Relaxed crystal structures

BaLaAuS3 (Pnma), relaxed in r2SCAN:
{"group": "Pnma", "cell": {"a": 12.341, "b": 4.443, "c": 12.772}, "sites": [["Ba", "4c", 0.1456, 0.25, 0.0658], ["La", "4c", 0.0989, 0.25, 0.7391], ["Au", "4c", 0.1248, 0.75, 0.4161], ["S", "4c", 0.1061, 0.75, 0.5962], ["S", "4c", 0.1012, 0.75, 0.8874], ["S", "4c", 0.1484, 0.75, 0.2366]]}
